Relaxed structures from a DFT study of the aqueous cleavage of the Si-H bond of SiH(SiH3)2-H (a cluster model of silicon) by OH⁻ with N(CH3)4⁺; 3 further explicit waters, its parts already together

They can include metastable forms and fragments. Learned potentials proposed many of the starting structures.

The reactants' complex (4 C, 27 H, 1 N, 4 O and 3 Si atoms, singlet), relaxed in B3LYP-D4 in a continuum of water:
39
pbc="F F F"
Si 1.108 -3.18 -0.915
Si 1.291 -2.798 1.393
Si -0.728 -3.284 2.487
H 2.374 -3.656 1.95
O 2.829 0.863 -0.18
C -0.44 1.046 2.176
N -1.153 1.407 0.908
C -0.995 0.298 -0.089
C -2.609 1.615 1.197
C -0.568 2.667 0.346
O 1.778 0.671 -2.566
O 1.147 3.185 -2.903
O -0.436 -0.242 -3.615
H -0.065 -2.455 -1.467
H 0.92 -4.634 -1.166
H 2.328 -2.73 -1.635
H 1.662 -1.379 1.643
H -1.058 -4.725 2.33
H -0.638 -2.976 3.94
H -1.834 -2.481 1.904
H 2.323 0.275 0.398
H -0.883 0.127 2.575
H 0.62 0.889 1.947
H -0.561 1.87 2.889
H 0.072 0.164 -0.293
H -1.523 0.577 -1.007
H -1.422 -0.617 0.337
H -3.019 0.683 1.604
H -2.706 2.427 1.927
H -3.115 1.879 0.261
H 0.495 2.495 0.143
H -1.097 2.913 -0.582
H -0.694 3.468 1.084
H 2.501 0.431 -3.164
H 0.431 0.081 -3.194
H 2.406 0.759 -1.099
H 1.399 2.204 -2.799
H -0.669 -1.04 -3.119
H 0.527 3.204 -3.646

The products' complex (4 C, 27 H, 1 N, 4 O and 3 Si atoms, singlet), relaxed in B3LYP-D4 in a continuum of water:
39
pbc="F F F"
Si -0.047 3.051 -1.92
Si 1.449 1.242 -2.214
Si 0.471 -0.134 -3.868
H -1.058 -3.622 -0.109
O 1.778 0.423 -0.869
C -0.936 1.377 1.502
N -1.45 -0.029 1.427
C -0.469 -0.954 2.081
C -2.769 -0.118 2.133
C -1.623 -0.42 -0.01
O 2.826 1.014 1.427
O 3.168 -1.774 1.722
O 1.749 -2.168 -0.685
H -1.442 2.599 -1.658
H 0.339 3.936 -0.782
H -0.089 3.904 -3.144
H 2.661 1.859 -2.857
H -0.793 -0.753 -3.376
H 0.128 0.64 -5.097
H 1.363 -1.252 -4.29
H -0.682 -4.227 -0.379
H -1.673 2.041 1.036
H -0.796 1.641 2.557
H 0.017 1.424 0.965
H -0.854 -1.978 2.009
H -0.358 -0.659 3.131
H 0.489 -0.872 1.558
H -3.126 -1.153 2.072
H -3.475 0.559 1.638
H -2.625 0.176 3.179
H -2.001 -1.449 -0.047
H -2.337 0.269 -0.475
H -0.648 -0.351 -0.505
H 2.392 0.857 0.523
H 2.11 1.328 1.998
H 3.092 -0.794 1.723
H 2.672 -2.031 0.912
H 1.713 -1.161 -0.793
H 0.835 -2.441 -0.515

An intermediate (4 C, 27 H, 1 N, 4 O and 3 Si atoms, singlet), relaxed in B3LYP-D4 in a continuum of water:
39
pbc="F F F"
Si 1.14 -2.868 -2.387
Si -0.871 -1.396 -1.888
Si -1.456 -2.919 -0.207
H -1.314 -1.664 -3.294
O -2.258 -0.187 -1.623
C 2.28 -0.414 0.859
N 1.622 0.82 1.397
C 0.206 0.506 1.777
C 1.628 1.89 0.347
C 2.371 1.3 2.604
O -2.186 3.126 0.515
O -3.069 0.483 0.877
O -1.443 2.353 -2.086
H 0.846 -4.178 -3.075
H 2.063 -3.296 -1.271
H 2.103 -2.213 -3.348
H 0.079 -0.295 -1.558
H -0.437 -2.872 0.882
H -1.435 -4.315 -0.737
H -2.784 -2.745 0.458
H -3.072 -0.434 -2.089
H 3.312 -0.167 0.582
H 1.718 -0.752 -0.019
H 2.266 -1.185 1.639
H 0.216 -0.288 2.533
H -0.257 1.414 2.176
H -0.325 0.173 0.88
H 2.668 2.109 0.079
H 1.076 1.521 -0.526
H 1.14 2.782 0.757
H 2.353 0.507 3.362
H 3.403 1.523 2.307
H 1.878 2.202 2.983
H -1.875 2.974 -0.405
H -2.546 2.246 0.763
H -2.787 0.197 -0.035
H -4.029 0.356 0.893
H -0.479 2.292 -2.159
H -1.745 1.411 -1.962

An intermediate (4 C, 27 H, 1 N, 4 O and 3 Si atoms, singlet), relaxed in B3LYP-D4 in a continuum of water:
39
pbc="F F F"
Si 3.926 0.427 0.351
Si 2.296 1.102 -1.201
Si 1.765 -0.716 -2.606
H -1.116 1.887 -1.292
O 1.001 1.674 -0.352
C -1.555 -1.607 -0.357
N -1.207 -1.692 1.099
C -1.49 -3.075 1.601
C 0.247 -1.379 1.284
C -2.031 -0.702 1.866
O -2.27 2.833 0.742
O -0.537 2.546 -3.664
O 0.169 2.518 2.152
H 4.328 1.549 1.244
H 5.142 -0.065 -0.352
H 3.406 -0.675 1.205
H 2.887 2.163 -2.073
H 1.469 -1.945 -1.825
H 2.932 -1.003 -3.486
H 0.592 -0.432 -3.477
H 0.047 1.765 -0.809
H -1.344 -0.589 -0.706
H -0.944 -2.334 -0.903
H -2.621 -1.837 -0.473
H -0.878 -3.784 1.031
H -1.231 -3.118 2.666
H -2.556 -3.288 1.458
H 0.836 -2.109 0.717
H 0.484 -1.441 2.353
H 0.433 -0.367 0.909
H -3.09 -0.947 1.727
H -1.816 0.301 1.482
H -1.758 -0.77 2.926
H -1.841 2.476 -0.092
H -2.519 3.743 0.516
H -0.283 1.712 -4.088
H -0.765 2.281 -2.728
H 0.626 2.196 1.343
H -0.733 2.704 1.812
